Relaxed surfaces of Bi3Sb5Se7S3Te2 (P21/m)

Miller indices refer to the conventional cell with roughly a = 7.1 Å, b = 12.3 Å, c = 13.7 Å, beta = 100.2°. A slab's termination, or an adsorbate's site, needn't be the most stable one. Unless it was free, the lattice is the bulk crystal's, which may come from another functional.

A (001) slab (6 Bi, 6 S, 10 Sb, 14 Se and 4 Te atoms), relaxed in r2SCAN+rVV10:
40
Lattice="7.1395 0 0 0 12.3009 0 0 0 25.3703" pbc="T T F"
Te 6.533 7.113 7.217
Te 6.533 11.338 7.217
S 0.187 3.075 7.339
Se 2.953 9.226 7.515
S 3.023 0.826 7.571
S 3.023 5.325 7.571
Sb 0.882 1.189 8.778
Sb 0.882 4.961 8.778
Sb 4.089 7.081 8.904
Sb 0.591 9.226 8.896
Sb 4.089 11.371 8.904
Se 1.893 3.075 10.943
Se 5.404 1.028 10.95
Se 5.404 5.123 10.95
Se 1.83 7.197 10.955
Se 5.41 9.226 10.99
Se 1.83 11.255 10.955
Bi 6.689 3.075 12.617
Bi 3.116 0.996 12.702
Bi 3.116 5.154 12.702
Bi 6.533 7.147 12.668
Bi 6.533 11.304 12.668
Bi 2.961 9.226 12.753
Se 0.68 1.046 14.415
Se 4.24 3.075 14.38
Se 0.68 5.104 14.415
Se 4.245 7.178 14.42
Se 0.617 9.226 14.427
Se 4.245 11.273 14.42
Sb 5.56 0.93 16.466
Sb 1.919 3.075 16.474
Sb 5.56 5.22 16.466
Sb 1.628 7.34 16.593
Sb 1.628 11.112 16.593
S 6.626 6.976 17.799
S 6.626 11.475 17.799
Se 6.696 3.075 17.856
S 2.323 9.226 18.031
Te 3.117 0.963 18.153
Te 3.117 5.187 18.153
